Relaxed point defects in Lu2Sn2O7 (Fd-3m)

Each is one defect in a periodic cell, named by the atoms that it adds and removes. Nearby atoms may have rearranged, and its site needn't be the most stable one. Unless it was free, the lattice is the bulk crystal's, which may come from another functional.

O in place of one Lu atom (Lu15O57Sn16, charge -3), loosely relaxed in r2SCAN:
88
Lattice="0 10.2998 0 -10.2998 0 0 0 0 10.2998" pbc="T T T"
Lu -2.514 7.786 0.041
O -1.296 3.849 0.902
O -6.449 9.002 0.899
O -9.243 1.054 1.047
O -5.968 1.256 1.259
O -3.892 3.553 1.259
O -9.04 4.325 1.252
O -6.748 6.404 1.257
O -3.873 6.429 1.272
O -0.966 6.415 1.263
O -3.882 9.333 1.261
O -1.902 1.436 1.434
O -8.862 8.396 1.436
O -6.417 3.881 1.653
O -1.428 8.871 1.793
O -8.365 1.927 1.926
Lu -0.121 2.49 2.487
Lu -2.589 5.133 2.538
Lu -5.171 7.714 2.538
Lu -7.803 10.169 2.496
Sn -5.157 2.558 2.556
Sn -7.742 5.14 2.554
Sn -0.026 7.684 2.576
Sn -2.615 10.274 2.575
O -9.041 6.401 3.549
O -3.892 1.262 3.551
O -1.295 0.904 3.848
O -4.22 3.848 3.845
O -1.295 3.822 3.821
O -6.454 6.078 3.844
O -9.399 9 3.85
O -6.473 9.002 3.83
O -6.417 1.655 3.879
O -8.648 3.878 3.876
O -1.318 6.727 3.851
O -3.573 8.984 3.852
O -3.891 6.414 4.189
O -9.037 1.252 4.325
Lu -5.167 0.003 5.13
Lu -2.592 2.54 5.131
Sn -7.741 2.557 5.138
Sn -5.174 5.126 5.124
Lu 0.001 5.131 5.128
Lu -7.762 7.71 5.132
Sn -2.6 7.701 5.131
Sn -0.028 10.269 5.147
O -1.313 8.99 6.014
O -6.455 3.847 6.076
O -6.748 1.26 6.404
O -3.874 1.277 6.428
O -0.966 1.263 6.414
O -9.041 3.55 6.4
O -3.891 4.192 6.412
O -9.027 6.426 6.425
O -6.109 6.412 6.409
O -1.687 6.405 6.403
O -3.896 8.613 6.403
O -9.037 9.334 6.417
O -1.318 3.854 6.724
O -6.445 8.983 6.724
Lu -5.172 2.541 7.712
Sn -0.028 2.578 7.68
Lu -7.759 5.133 7.708
Sn -2.599 5.133 7.699
Sn -5.167 7.701 7.699
Sn -7.721 10.272 7.683
Lu -2.516 0.044 7.782
Lu -10.257 7.783 7.783
O -8.864 1.438 8.391
O -3.896 6.404 8.611
O -1.427 1.794 8.87
O -8.506 8.871 8.87
O -1.429 8.872 8.869
O -6.451 0.9 9.001
O -6.475 3.83 9
O -9.398 3.85 8.998
O -3.572 3.854 8.982
O -1.311 6.016 8.986
O -6.446 6.726 8.981
O -4.284 8.988 8.987
O -3.883 1.263 9.331
O -9.036 6.417 9.332
Lu -7.805 2.495 10.167
Sn -2.616 2.576 10.271
Lu -5.17 5.129 10.298
Sn -0.028 5.149 10.268
Sn -7.722 7.686 10.272
Sn -5.152 10.271 10.269

O in place of one Lu atom (Lu15O57Sn16, charge -5), loosely relaxed in r2SCAN:
88
Lattice="0 10.2998 0 -10.2998 0 0 0 0 10.2998" pbc="T T T"
Lu -2.544 7.759 0.017
Lu -7.922 2.378 0.102
O -9.351 0.949 0.946
O -1.28 3.808 0.866
O -6.491 9.02 0.868
O -5.979 1.268 1.262
O -1.88 1.339 1.337
O -3.846 3.497 1.281
O -9.034 4.317 1.265
O -3.885 6.414 1.267
O -0.977 6.369 1.268
O -6.804 6.455 1.284
O -8.964 8.425 1.332
O -3.929 9.322 1.266
O -6.217 4.083 1.696
O -1.52 8.781 1.806
O -7.984 2.316 2.322
Lu -7.925 0.09 2.373
Lu -10.212 2.37 2.369
Lu -2.571 5.073 2.521
Lu -5.224 7.724 2.523
Sn -0.034 7.683 2.545
Sn -2.618 10.266 2.545
Sn -5.194 2.574 2.572
Sn -7.725 5.105 2.572
O -3.846 1.285 3.495
O -9.011 6.457 3.492
O -1.277 0.867 3.804
O -1.268 3.797 3.8
O -9.431 9.023 3.804
O -6.502 9.031 3.799
O -4.191 3.859 3.852
O -6.438 6.11 3.851
O -1.289 6.716 3.875
O -3.584 9.009 3.874
O -6.211 1.707 4.087
O -8.586 4.095 4.092
O -3.881 6.418 4.196
O -9.035 1.269 4.318
Lu -2.576 2.52 5.071
Sn -7.722 2.577 5.103
Sn -5.167 5.132 5.13
Lu -0.005 5.119 5.117
Lu -7.777 7.724 5.075
Sn -2.597 7.701 5.118
Lu -5.18 10.297 5.116
Sn -0.033 10.267 5.123
O -1.309 8.989 6.015
O -6.439 3.857 6.111
O -3.888 1.27 6.413
O -0.979 1.27 6.367
O -3.878 4.196 6.413
O -9.03 6.412 6.411
O -6.105 6.42 6.414
O -1.693 6.43 6.43
O -3.868 8.604 6.43
O -9.029 9.323 6.366
O -6.803 1.284 6.451
O -9.015 3.496 6.452
O -1.288 3.876 6.714
O -6.422 9.011 6.711
Lu -5.227 2.524 7.725
Sn -0.035 2.548 7.685
Lu -7.776 5.075 7.727
Sn -2.596 5.118 7.701
Sn -5.182 7.703 7.701
Sn -7.751 10.265 7.684
Lu -2.545 0.018 7.754
Lu -10.281 7.754 7.753
O -8.96 1.338 8.418
O -3.871 6.428 8.601
O -1.517 1.803 8.78
O -8.493 8.778 8.775
O -1.445 8.853 8.851
O -6.491 0.869 9.019
O -9.429 3.809 9.02
O -6.501 3.799 9.032
O -3.583 3.875 9.006
O -1.31 6.017 8.988
O -6.423 6.716 9.008
O -4.282 8.988 8.988
O -3.93 1.268 9.319
O -9.03 6.368 9.322
Sn -2.615 2.547 10.262
Lu -5.178 5.12 10.29
Sn -0.032 5.124 10.267
Sn -7.752 7.685 10.262
Sn -5.175 10.267 10.265

O in place of one Lu atom (Lu15O57Sn16, charge -2, atomic moments summing to 0.9 μB), loosely relaxed in r2SCAN:
88
Lattice="0 10.2998 0 -10.2998 0 0 0 0 10.2998" pbc="T T T"
Sn -5.146 0.009 0.008
Sn -2.602 2.6 0.008
Lu -5.159 5.135 0.012
Lu -2.593 7.776 0.112
O -1.285 3.874 0.911
O -6.44 9.019 0.904
O -6.032 1.292 1.283
O -3.877 3.565 1.296
O -9.012 4.273 1.279
O -6.74 6.43 1.295
O -0.932 6.421 1.283
O -3.856 6.452 1.296
O -3.914 9.366 1.335
O -8.904 1.395 1.397
O -1.836 1.43 1.434
O -8.899 8.473 1.393
O -6.423 3.877 1.662
O -1.485 8.824 1.869
Lu -0.052 2.492 2.494
Lu -7.816 10.233 2.482
Sn -2.611 0.013 2.607
Sn -5.153 2.581 2.577
Sn -7.719 5.145 2.572
Lu -2.56 5.144 2.575
Sn -10.289 7.689 2.587
Lu -5.159 7.736 2.583
O -3.883 1.3 3.567
O -9 6.417 3.551
O -1.283 3.852 3.85
O -1.288 0.91 3.878
O -6.428 1.662 3.869
O -8.635 3.863 3.864
O -4.206 3.872 3.869
O -6.425 6.084 3.87
O -1.275 6.747 3.885
O -9.383 9.009 3.855
O -6.442 9.017 3.85
O -3.539 9.029 3.917
O -3.854 6.45 4.224
O -9.017 1.28 4.273
Lu -5.161 0.011 5.139
Sn -7.72 2.57 5.144
Lu -2.562 2.583 5.138
Lu -10.28 5.124 5.131
Lu -7.692 7.724 5.125
Sn -5.132 5.157 5.157
Sn -2.551 7.731 5.168
Sn -10.293 10.287 5.153
O -6.425 3.868 6.086
O -1.247 8.998 6.099
O -6.741 1.29 6.424
O -3.855 1.304 6.445
O -0.938 1.28 6.422
O -9.003 3.546 6.42
O -3.851 4.223 6.448
O -8.954 6.413 6.416
O -6.051 6.444 6.446
O -1.623 6.429 6.431
O -8.968 9.342 6.39
O -3.819 8.663 6.47
O -1.274 3.881 6.747
O -6.379 9.024 6.757
Sn -10.294 2.582 7.697
Lu -5.16 2.582 7.736
Lu -7.694 5.12 7.728
Sn -2.55 5.165 7.732
Lu -10.102 7.703 7.704
Sn -5.113 7.737 7.738
Sn -7.702 10.29 7.7
Lu -2.58 0.139 7.755
O -8.894 1.393 8.474
O -3.816 6.467 8.662
O -1.471 1.84 8.835
O -8.478 8.83 8.831
O -1.277 8.901 8.868
O -6.431 0.905 9.01
O -6.442 3.845 9.019
O -9.383 3.855 9.009
O -3.539 3.91 9.026
O -1.244 6.093 8.998
O -6.377 6.755 9.026
O -4.182 9.029 9.042
O -8.966 6.39 9.342
O -3.901 1.321 9.36
O -1.302 9.805 9.955
Lu -7.818 2.48 10.234
Sn -10.291 5.153 10.29
Sn -7.702 7.7 10.292

O in place of one Lu atom (Lu15O57Sn16, charge -4, atomic moments summing to 0.9 μB), loosely relaxed in r2SCAN:
88
Lattice="0 10.2998 0 -10.2998 0 0 0 0 10.2998" pbc="T T T"
Lu -5.185 5.114 0.008
Lu -2.533 7.766 0.028
O -9.352 0.946 0.943
O -1.276 3.814 0.878
O -6.485 9.023 0.877
O -5.949 1.273 1.268
O -3.859 3.534 1.275
O -9.027 4.351 1.269
O -6.764 6.44 1.275
O -3.882 6.417 1.274
O -0.977 6.386 1.268
O -3.913 9.323 1.268
O -1.898 1.374 1.373
O -8.926 8.401 1.372
O -6.322 3.977 1.698
O -1.486 8.814 1.804
O -8.187 2.112 2.112
Lu -0.032 2.407 2.407
Lu -7.892 10.267 2.406
Lu -2.571 5.103 2.532
Lu -5.196 7.729 2.533
Sn -5.151 2.572 2.569
Sn -7.727 5.149 2.57
Sn -0.035 7.68 2.562
Sn -2.62 10.264 2.562
O -3.86 1.277 3.532
O -9.022 6.441 3.533
O -1.276 0.879 3.813
O -1.27 3.801 3.801
O -9.421 9.024 3.812
O -6.497 9.03 3.801
O -4.193 3.859 3.856
O -6.439 6.107 3.856
O -1.299 6.715 3.87
O -3.584 9 3.87
O -6.322 1.701 3.975
O -8.597 3.979 3.976
O -3.88 6.418 4.196
O -9.029 1.273 4.351
Lu -5.185 0.011 5.112
Lu -2.572 2.534 5.104
Sn -7.727 2.573 5.146
Lu -10.289 5.113 5.112
Sn -5.166 5.133 5.131
Lu -7.765 7.729 5.103
Sn -2.596 7.703 5.127
Sn -0.025 10.275 5.135
O -1.306 8.992 6.011
O -6.44 3.859 6.106
O -6.765 1.276 6.437
O -3.884 1.277 6.415
O -0.977 1.269 6.385
O -9.022 3.535 6.438
O -3.88 4.198 6.416
O -9.023 6.417 6.413
O -6.102 6.419 6.416
O -1.684 6.425 6.424
O -3.873 8.615 6.424
O -9.03 9.322 6.385
O -1.299 3.871 6.713
O -6.427 9.001 6.713
Lu -5.197 2.534 7.728
Sn -0.035 2.564 7.677
Lu -7.767 5.104 7.727
Sn -2.596 5.128 7.701
Sn -5.171 7.703 7.701
Sn -7.736 10.264 7.677
Lu -2.534 0.029 7.764
Lu -10.27 7.765 7.764
O -8.924 1.375 8.398
O -3.875 6.424 8.611
O -1.485 1.805 8.812
O -8.494 8.814 8.812
O -1.438 8.861 8.86
O -6.483 0.878 9.019
O -9.421 3.816 9.02
O -6.498 3.803 9.028
O -3.584 3.871 8.998
O -1.308 6.013 8.991
O -6.428 6.715 8.998
O -4.286 8.991 8.992
O -3.912 1.268 9.321
O -9.031 6.387 9.321
Lu -7.891 2.408 10.269
Sn -2.62 2.563 10.263
Sn -0.025 5.137 10.273
Sn -7.736 7.679 10.263
Sn -5.163 10.274 10.273

O in place of one Sn atom (Lu16O57Sn15, charge +2, atomic moments summing to 1.7 μB), loosely relaxed in r2SCAN:
88
Lattice="0 10.2998 0 -10.2998 0 0 0 0 10.2998" pbc="T T T"
Lu -7.726 2.556 0.016
Sn -2.559 2.554 0.001
Sn -0.039 5.145 0.026
Lu -2.552 7.728 0.028
Sn -5.14 10.291 0.036
O -1.296 3.841 0.927
O -6.451 9.011 0.913
O -3.881 3.513 1.243
O -6.803 6.422 1.224
O -3.876 6.431 1.214
O -9.024 1.285 1.265
O -6.065 1.306 1.31
O -1.643 1.276 1.291
O -9.016 4.207 1.294
O -0.94 6.441 1.291
O -9.019 8.677 1.276
O -3.87 9.36 1.308
O -1.306 9.003 1.636
O -6.41 3.888 1.666
Lu -7.72 0.012 2.522
Lu -0.031 2.562 2.546
Sn -7.718 5.145 2.546
Lu -5.168 7.721 2.538
Sn -5.128 2.628 2.608
Lu -2.604 5.137 2.585
Sn -0.008 7.73 2.55
Sn -2.58 10.292 2.572
O -3.871 1.286 3.524
O -8.966 6.473 3.47
O -6.523 6.336 3.806
O -6.461 9.078 3.841
O -1.31 0.917 3.857
O -6.409 1.712 3.897
O -8.596 3.917 3.909
O -4.021 3.88 3.881
O -1.232 3.854 3.861
O -1.249 6.779 3.879
O -9.401 9 3.863
O -3.521 8.978 3.858
O -3.877 6.421 4.001
O -9.036 1.275 4.18
Sn -7.777 2.526 5.113
Lu -2.569 2.573 5.146
Lu -10.299 5.153 5.148
Sn -2.601 7.668 5.133
Lu -7.839 7.835 5.098
Lu -5.124 10.283 5.122
Sn -0.038 10.295 5.136
O -5.764 5.203 5.676
O -6.428 4.133 6.127
O -1.311 8.983 6.074
O -0.913 1.277 6.444
O -6.21 6.274 6.41
O -1.683 6.395 6.402
O -9.02 6.457 6.448
O -3.908 8.573 6.393
O -9.007 9.42 6.405
O -3.846 1.196 6.453
O -6.768 1.393 6.478
O -8.915 3.485 6.484
O -3.832 3.935 6.506
O -1.222 3.88 6.794
O -6.468 8.943 6.769
Sn -7.724 0.003 7.713
Sn -10.285 2.551 7.729
Sn -2.566 5.136 7.699
Lu -0.021 7.735 7.729
Lu -2.521 10.284 7.722
Lu -5.095 2.432 7.838
Sn -5.126 7.76 7.759
Lu -7.899 5.149 7.892
O -3.938 6.353 8.567
O -8.984 1.294 8.669
O -6.494 6.812 8.921
O -6.417 0.873 9.012
O -1.289 1.621 9.003
O -6.455 3.83 8.99
O -3.486 3.811 8.955
O -9.417 3.868 9.025
O -1.318 6.079 9.008
O -8.671 8.998 8.972
O -4.192 9.003 9.031
O -1.279 8.998 9.019
O -3.867 1.279 9.39
O -9.042 6.43 9.404
Lu -5.148 5.14 10.265
Sn -7.745 7.741 10.281
Lu -0.004 10.29 10.286

O in place of one Sn atom (Lu16O57Sn15, charge -2), loosely relaxed in r2SCAN:
88
Lattice="0 10.2998 0 -10.2998 0 0 0 0 10.2998" pbc="T T T"
Lu -7.743 2.612 0.03
Sn -10.281 5.149 0.028
Lu -2.599 7.703 0.004
Lu -5.227 5.187 0.054
O -1.309 3.846 0.923
O -6.46 9.018 0.945
O -3.964 3.5 1.084
O -6.842 6.396 1.215
O -3.851 9.355 1.202
O -9.043 1.285 1.273
O -6.096 1.305 1.267
O -1.7 1.289 1.296
O -3.875 6.436 1.346
O -0.915 6.451 1.27
O -9.022 8.646 1.29
O -8.994 4.246 1.356
O -1.287 9.009 1.606
O -6.41 3.897 1.738
Lu -5.263 7.766 2.531
Lu -7.766 0.049 2.619
Lu -10.278 2.592 2.573
Sn -5.104 2.564 2.567
Lu -2.595 5.042 2.585
Sn -0.018 7.723 2.58
Sn -2.605 10.23 2.561
Sn -7.643 5.22 2.671
O -4.015 1.035 3.468
O -9.066 6.437 3.534
O -3.825 3.616 3.658
O -3.5 8.753 3.728
O -6.417 6.396 3.763
O -1.329 6.78 3.84
O -9.431 9.095 3.798
O -1.351 0.912 3.865
O -6.448 1.739 3.864
O -8.578 3.939 3.924
O -1.167 3.854 3.86
O -6.468 9.124 3.869
O -9.023 1.366 4.239
O -3.653 6.063 4.457
Sn -10.298 0.028 5.146
Lu -2.571 2.58 5.082
Lu -10.278 5.16 5.148
Lu -5.242 0.052 5.181
Sn -7.664 2.673 5.206
Lu -7.61 7.623 5.153
Sn -2.562 7.697 5.174
O -4.51 5.381 5.414
O -1.322 9.044 6.047
O -3.713 4.395 6.143
O -6.848 1.215 6.367
O -3.88 1.34 6.432
O -9.079 3.54 6.426
O -6.446 3.771 6.38
O -9.07 6.44 6.43
O -3.893 8.627 6.387
O -0.919 1.271 6.457
O -6.398 6.537 6.54
O -1.579 6.481 6.489
O -9.053 9.362 6.451
O -1.341 3.832 6.786
O -6.398 9.095 6.818
Lu -7.626 5.156 7.623
Lu -5.251 2.574 7.728
Sn -0.015 2.583 7.724
Sn -2.56 5.174 7.708
Lu -10.285 7.725 7.714
Sn -5.202 7.673 7.667
Sn -7.753 10.298 7.714
Lu -2.623 10.296 7.716
O -9.008 1.304 8.642
O -3.883 6.407 8.624
O -3.503 3.752 8.794
O -6.446 0.958 8.985
O -1.277 1.614 9.017
O -8.671 9.04 9.027
O -4.269 8.986 8.958
O -1.321 9.002 9
O -9.416 3.816 9.076
O -6.457 3.883 9.115
O -1.32 6.039 9.055
O -6.387 6.833 9.1
O -3.84 1.219 9.361
O -9.049 6.462 9.354
Sn -2.594 2.565 10.242
Sn -7.755 7.729 10.288
Sn -5.173 10.289 10.271
Lu -0.044 10.297 10.298

O in place of one Sn atom (Lu16O57Sn15, charge -4), loosely relaxed in r2SCAN:
88
Lattice="0 10.2998 0 -10.2998 0 0 0 0 10.2998" pbc="T T T"
Lu -7.684 2.626 0.042
Sn -2.547 2.584 0.008
Lu -5.137 5.166 0.014
Lu -2.585 7.718 0
Sn -7.721 7.759 0.011
O -1.221 3.831 0.93
O -6.471 9.082 0.935
O -6.017 1.364 1.237
O -3.901 3.495 1.215
O -8.938 4.29 1.23
O -6.807 6.406 1.217
O -3.854 6.45 1.246
O -0.917 6.483 1.231
O -3.82 9.391 1.23
O -9.015 1.293 1.281
O -1.652 1.28 1.289
O -9.027 8.655 1.289
O -1.292 9.013 1.643
O -6.419 3.886 1.763
Sn -5.108 2.619 2.633
Lu -0.014 2.586 2.576
Sn -7.687 5.196 2.632
Sn -0.014 7.718 2.576
Lu -7.718 10.296 2.578
Sn -2.586 10.293 2.576
Lu -2.703 5.151 2.712
Lu -5.157 7.604 2.708
O -3.909 1.218 3.506
O -9.094 6.39 3.502
O -1.269 0.917 3.831
O -6.471 1.569 3.769
O -8.736 3.829 3.763
O -3.949 3.775 3.772
O -6.535 6.36 3.771
O -9.387 9.027 3.837
O -1.249 3.861 3.871
O -1.255 6.793 3.884
O -6.445 9.059 3.869
O -3.513 9.055 3.885
O -3.83 6.478 4.015
O -9.025 1.271 4.205
Lu -5.188 0.028 5.128
Sn -7.722 2.584 5.061
Lu -2.695 2.678 5.136
Lu -10.28 5.118 5.129
Lu -7.632 7.615 5.132
Sn -2.647 7.662 5.098
Sn -0.014 10.29 5.147
O -6.312 3.993 5.295
O -1.321 8.987 6.035
O -3.868 1.207 6.433
O -6.814 1.317 6.358
O -8.998 3.489 6.35
O -9.099 6.438 6.432
O -1.701 6.448 6.429
O -3.859 8.604 6.431
O -0.908 1.26 6.474
O -3.75 3.93 6.512
O -6.381 6.564 6.513
O -9.05 9.399 6.481
O -6.392 3.923 6.763
O -1.171 3.938 6.796
O -6.368 9.141 6.795
Sn -7.703 0.05 7.7
Sn -10.259 2.602 7.698
Sn -2.622 5.111 7.655
Sn -5.197 7.688 7.657
Lu -0.056 7.707 7.672
Lu -2.601 10.253 7.675
Lu -5.021 2.631 7.754
Lu -7.676 5.296 7.759
O -3.895 6.413 8.591
O -8.977 1.331 8.657
O -6.406 0.949 8.99
O -1.228 1.682 9.029
O -9.358 3.901 8.986
O -1.32 6.059 8.979
O -4.25 8.988 8.981
O -1.286 9.02 9.004
O -8.618 9.083 9.036
O -3.465 3.901 9.075
O -6.407 6.842 9.075
O -6.421 3.885 9.163
O -3.784 1.251 9.358
O -9.056 6.525 9.359
Lu -10.279 0.021 10.271
Sn -5.138 0.01 10.283
Sn -10.298 5.168 10.28

O in place of one Sn atom (Lu16O57Sn15, charge -6), loosely relaxed in r2SCAN:
88
Lattice="0 10.2998 0 -10.2998 0 0 0 0 10.2998" pbc="T T T"
Lu -7.697 2.599 0.01
O -1.245 3.776 0.898
O -6.521 9.053 0.905
O -1.717 1.239 1.236
O -3.919 3.482 1.201
O -6.814 6.385 1.207
O -3.892 6.408 1.236
O -9.06 8.58 1.239
O -9.026 1.274 1.268
O -6.034 1.293 1.291
O -9.007 4.269 1.288
O -0.962 6.426 1.251
O -3.871 9.341 1.251
O -1.294 9.004 1.633
O -6.47 3.829 1.687
Lu -7.705 0.014 2.599
Lu -10.29 2.598 2.591
Sn -5.116 2.619 2.617
Sn -7.683 5.181 2.616
Sn -0.042 7.694 2.574
Sn -2.602 10.26 2.573
Lu -2.701 5.159 2.675
Lu -5.158 7.6 2.665
O -3.915 1.21 3.477
O -9.098 6.377 3.481
O -1.24 0.905 3.771
O -6.466 1.69 3.83
O -8.61 3.826 3.824
O -3.998 3.79 3.781
O -6.518 6.301 3.783
O -3.78 6.534 3.809
O -9.396 9.05 3.778
O -1.235 3.856 3.851
O -1.269 6.8 3.911
O -3.493 9.044 3.918
O -6.445 9.067 3.851
O -9.003 1.286 4.267
Lu -2.703 2.675 5.147
Sn -0.034 10.267 5.129
Sn -7.683 2.616 5.18
Lu -0.042 5.169 5.171
Lu -7.618 7.598 5.152
Sn -2.727 7.577 5.208
Lu -5.125 10.26 5.168
O -1.331 8.967 6.033
O -6.524 3.782 6.31
O -6.817 1.204 6.38
O -3.891 1.249 6.406
O -0.962 1.25 6.427
O -9.103 3.48 6.371
O -9.051 6.408 6.404
O -3.88 6.418 6.411
O -1.396 6.426 6.425
O -3.875 8.904 6.43
O -9.052 9.34 6.429
O -3.784 3.821 6.52
O -6.476 6.517 6.522
O -1.274 3.91 6.8
O -6.391 9.031 6.794
Lu -5.153 2.671 7.599
Lu -7.627 5.156 7.603
Sn -2.727 5.213 7.569
Sn -5.089 7.573 7.57
Sn -0.042 2.574 7.692
Lu -0.038 7.661 7.657
Sn -7.723 10.257 7.695
Lu -2.64 10.262 7.66
O -9.062 1.238 8.578
O -3.874 6.426 8.895
O -1.296 1.636 9.001
O -9.396 3.781 9.046
O -3.5 3.911 9.029
O -1.333 6.034 8.969
O -6.388 6.798 9.032
O -8.664 9.004 9.003
O -4.27 8.967 8.969
O -1.304 8.995 8.99
O -6.523 0.903 9.054
O -6.444 3.854 9.064
O -3.872 1.25 9.337
O -9.047 6.428 9.34
Sn -2.605 2.573 10.257
Sn -0.032 5.132 10.264
Lu -5.128 5.168 10.255
Sn -7.723 7.697 10.256
Lu -2.637 7.663 10.255
Sn -5.171 10.266 10.266
Lu -0.028 10.27 10.271

O in place of one Sn atom (Lu16O57Sn15, charge +1, atomic moments summing to 2.6 μB), loosely relaxed in r2SCAN:
88
Lattice="0 10.2998 0 -10.2998 0 0 0 0 10.2998" pbc="T T T"
Lu -7.723 2.562 0.011
Sn -2.568 2.558 0.005
Sn -0.034 5.146 0.021
Lu -2.566 7.726 0.009
Sn -5.145 10.293 0.013
O -1.285 3.838 0.933
O -6.454 9.014 0.908
O -6.801 6.409 1.212
O -3.874 6.435 1.219
O -9.019 1.288 1.276
O -6.078 1.3 1.304
O -1.644 1.283 1.291
O -3.872 3.502 1.276
O -9.013 4.224 1.306
O -0.945 6.452 1.274
O -9.016 8.663 1.282
O -3.856 9.38 1.279
O -1.301 9.006 1.634
O -6.416 3.885 1.684
Lu -7.721 10.299 2.535
Sn -5.142 2.604 2.597
Lu -0.018 2.571 2.56
Lu -2.602 5.143 2.585
Sn -7.709 5.165 2.572
Lu -5.165 7.703 2.566
Sn -0.016 7.731 2.556
Sn -2.578 10.295 2.568
O -3.872 1.283 3.513
O -9.025 6.444 3.489
O -1.285 0.908 3.842
O -3.996 3.841 3.848
O -6.502 6.33 3.79
O -6.456 9.071 3.845
O -6.406 1.706 3.901
O -8.596 3.919 3.914
O -1.237 3.858 3.862
O -1.286 6.788 3.862
O -9.382 9.002 3.86
O -3.523 9.007 3.864
O -3.854 6.449 3.981
O -9.015 1.292 4.203
Sn -7.744 2.566 5.134
Lu 0 5.149 5.144
Sn -2.606 7.688 5.132
Lu -7.799 7.775 5.093
Lu -5.134 10.294 5.125
Sn -0.022 10.298 5.136
Lu -2.578 2.586 5.153
O -5.699 5.151 5.678
O -1.312 8.989 6.069
O -6.426 4.041 6.198
O -3.856 1.217 6.446
O -0.919 1.273 6.444
O -6.215 6.27 6.405
O -1.697 6.404 6.404
O -9.035 6.451 6.446
O -3.911 8.584 6.396
O -9.02 9.412 6.42
O -6.77 1.367 6.468
O -8.939 3.486 6.487
O -3.8 3.955 6.489
O -1.221 3.882 6.789
O -6.474 8.934 6.761
Sn -10.29 2.552 7.728
Sn -2.584 5.122 7.697
Sn -5.145 7.725 7.732
Lu -0.026 7.73 7.719
Sn -7.723 10.298 7.711
Lu -2.544 10.293 7.712
Lu -5.101 2.518 7.79
Lu -7.877 5.147 7.865
O -3.929 6.367 8.581
O -8.996 1.288 8.668
O -6.499 6.805 8.927
O -6.431 0.879 9.012
O -1.292 1.628 9.005
O -6.458 3.843 9.019
O -3.496 3.846 9.014
O -9.403 3.858 9.035
O -1.319 6.068 9
O -8.676 9.005 8.985
O -4.214 8.997 9.006
O -1.285 9.008 9.012
O -3.872 1.289 9.37
O -9.049 6.435 9.391
Lu -5.153 5.139 10.285
Sn -7.741 7.737 10.279
Lu -10.299 10.296 10.292

O in place of one Sn atom (Lu16O57Sn15, charge -1, atomic moments summing to 0.9 μB), loosely relaxed in r2SCAN:
88
Lattice="0 10.2998 0 -10.2998 0 0 0 0 10.2998" pbc="T T T"
Lu -7.75 2.606 0.038
Sn -10.287 5.15 0.029
Lu -2.583 7.711 0.023
Lu -5.21 5.16 0.055
O -1.319 3.854 0.922
O -6.451 9.004 0.928
O -3.971 3.497 1.074
O -6.82 6.393 1.198
O -3.854 9.357 1.223
O -9.042 1.282 1.275
O -6.095 1.3 1.288
O -1.704 1.294 1.294
O -8.996 4.239 1.346
O -0.919 6.447 1.281
O -9.013 8.643 1.307
O -3.871 6.433 1.351
O -1.282 9.012 1.615
O -6.412 3.893 1.739
Lu -5.255 7.767 2.526
Lu -7.757 0.048 2.608
Lu -10.281 2.581 2.575
Sn -5.099 2.575 2.576
Lu -2.57 5.049 2.569
Sn -0.025 7.721 2.588
Sn -2.599 10.235 2.565
Sn -7.653 5.212 2.655
O -3.989 1.058 3.485
O -9.08 6.424 3.53
O -3.807 3.637 3.651
O -3.502 8.766 3.748
O -6.443 6.394 3.77
O -1.366 6.77 3.84
O -9.415 9.059 3.833
O -1.331 0.919 3.857
O -6.424 1.74 3.883
O -8.567 3.932 3.925
O -1.152 3.862 3.864
O -6.459 9.127 3.863
O -9.004 1.351 4.234
O -3.767 6.109 4.486
Sn -10.291 0.03 5.147
Lu -2.56 2.566 5.063
Lu -10.256 5.155 5.148
Lu -7.636 7.656 5.11
Lu -5.212 0.057 5.158
Sn -7.662 2.659 5.206
Sn -2.555 7.715 5.186
O -4.618 5.316 5.325
O -3.795 4.463 6.143
O -1.322 9.056 6.054
O -6.821 1.202 6.383
O -0.919 1.281 6.447
O -3.873 1.35 6.43
O -9.089 3.533 6.417
O -6.458 3.777 6.389
O -9.001 6.449 6.441
O -3.895 8.644 6.399
O -6.263 6.482 6.481
O -1.572 6.485 6.486
O -9.063 9.373 6.463
O -1.375 3.837 6.772
O -6.454 9.007 6.808
Lu -2.591 0.023 7.713
Lu -5.249 2.546 7.747
Sn -0.026 2.59 7.72
Lu -7.647 5.118 7.657
Sn -2.556 5.189 7.717
Lu -10.268 7.729 7.724
Sn -5.164 7.709 7.705
Sn -7.757 10.294 7.72
O -9.009 1.314 8.641
O -3.891 6.409 8.646
O -3.504 3.759 8.78
O -6.447 0.937 8.992
O -1.281 1.618 9.012
O -6.452 6.814 9.005
O -8.679 9.042 9.035
O -4.253 8.999 8.984
O -1.314 9.003 9.001
O -9.412 3.84 9.051
O -6.457 3.869 9.121
O -1.322 6.053 9.059
O -3.852 1.233 9.356
O -9.061 6.467 9.368
Sn -2.596 2.568 10.238
Sn -5.167 -0.001 10.291
Sn -7.759 7.726 10.288
Lu -0.031 10.297 10.297
